Relaxed crystal structures

Hf2Rh5Sn (Pbam), relaxed in r2SCAN:
{"group": "Pbam", "cell": {"a": 5.579, "b": 11.016, "c": 4.112}, "sites": [["Hf", "4g", 0.1825, 0.1416, 0], ["Rh", "2b", 0, 0, 0.5], ["Rh", "4g", 0.2041, 0.3854, 0], ["Rh", "4h", 0.0602, 0.7477, 0.5], ["Sn", "2d", 0, 0.5, 0.5]]}

MgAg5Hg2 (Pbam), relaxed in r2SCAN:
{"group": "Pbam", "cell": {"a": 5.959, "b": 11.928, "c": 4.139}, "sites": [["Mg", "2a", 0, 0, 0], ["Ag", "2c", 0, 0.5, 0], ["Ag", "4g", 0.0018, 0.2497, 0], ["Ag", "4h", 0.2485, 0.6253, 0.5], ["Hg", "4h", 0.2483, 0.8752, 0.5]]}

MgAg5Hg2 (Pbam), relaxed in BEEF-vdW:
{"group": "Pbam", "cell": {"a": 6.097, "b": 12.221, "c": 4.285}, "sites": [["Mg", "2a", 0, 0, 0], ["Ag", "2c", 0, 0.5, 0], ["Ag", "4g", 0.0046, 0.2491, 0], ["Ag", "4h", 0.2476, 0.6248, 0.5], ["Hg", "4h", 0.2466, 0.8753, 0.5]]}

Sc2Rh5Si (Pbam), relaxed in r2SCAN:
{"group": "Pbam", "cell": {"a": 5.423, "b": 10.603, "c": 4.032}, "sites": [["Sc", "4g", 0.1678, 0.1403, 0], ["Rh", "2b", 0, 0, 0.5], ["Rh", "4g", 0.1734, 0.3969, 0], ["Rh", "4h", 0.0808, 0.7384, 0.5], ["Si", "2d", 0, 0.5, 0.5]]}

Zr2Rh5Al (Pbam), relaxed in r2SCAN:
{"group": "Pbam", "cell": {"a": 5.511, "b": 10.882, "c": 4.071}, "sites": [["Zr", "4g", 0.1811, 0.1396, 0], ["Rh", "2b", 0, 0, 0.5], ["Rh", "4g", 0.1874, 0.3923, 0], ["Rh", "4h", 0.0686, 0.7454, 0.5], ["Al", "2d", 0, 0.5, 0.5]]}

Pt5Cu2Sn (Pbam), relaxed in r2SCAN:
{"group": "Pbam", "cell": {"a": 5.52, "b": 10.916, "c": 3.981}, "sites": [["Pt", "2a", 0, 0, 0], ["Pt", "4g", 0.0239, 0.2543, 0], ["Pt", "4h", 0.2374, 0.6195, 0.5], ["Cu", "4h", 0.2206, 0.8653, 0.5], ["Sn", "2c", 0, 0.5, 0]]}

MgAg7 (Fm-3m), relaxed in r2SCAN:
{"group": "Fm-3m", "cell": {"a": 8.223}, "sites": [["Mg", "4a", 0, 0, 0], ["Ag", "4b", 0.5, 0.5, 0.5], ["Ag", "24d", 0, 0.25, 0.25]]}

Hf2Rh5In (Pbam), relaxed in r2SCAN:
{"group": "Pbam", "cell": {"a": 5.561, "b": 11.061, "c": 4.105}, "sites": [["Hf", "4g", 0.1908, 0.1393, 0], ["Rh", "2b", 0, 0, 0.5], ["Rh", "4g", 0.2105, 0.3817, 0], ["Rh", "4h", 0.0523, 0.7505, 0.5], ["In", "2d", 0, 0.5, 0.5]]}

Sc2Rh5Te (Pbam), relaxed in r2SCAN:
{"group": "Pbam", "cell": {"a": 5.567, "b": 10.93, "c": 4.098}, "sites": [["Sc", "4g", 0.1801, 0.1428, 0], ["Rh", "2b", 0, 0, 0.5], ["Rh", "4g", 0.2028, 0.3867, 0], ["Rh", "4h", 0.0581, 0.7462, 0.5], ["Te", "2d", 0, 0.5, 0.5]]}
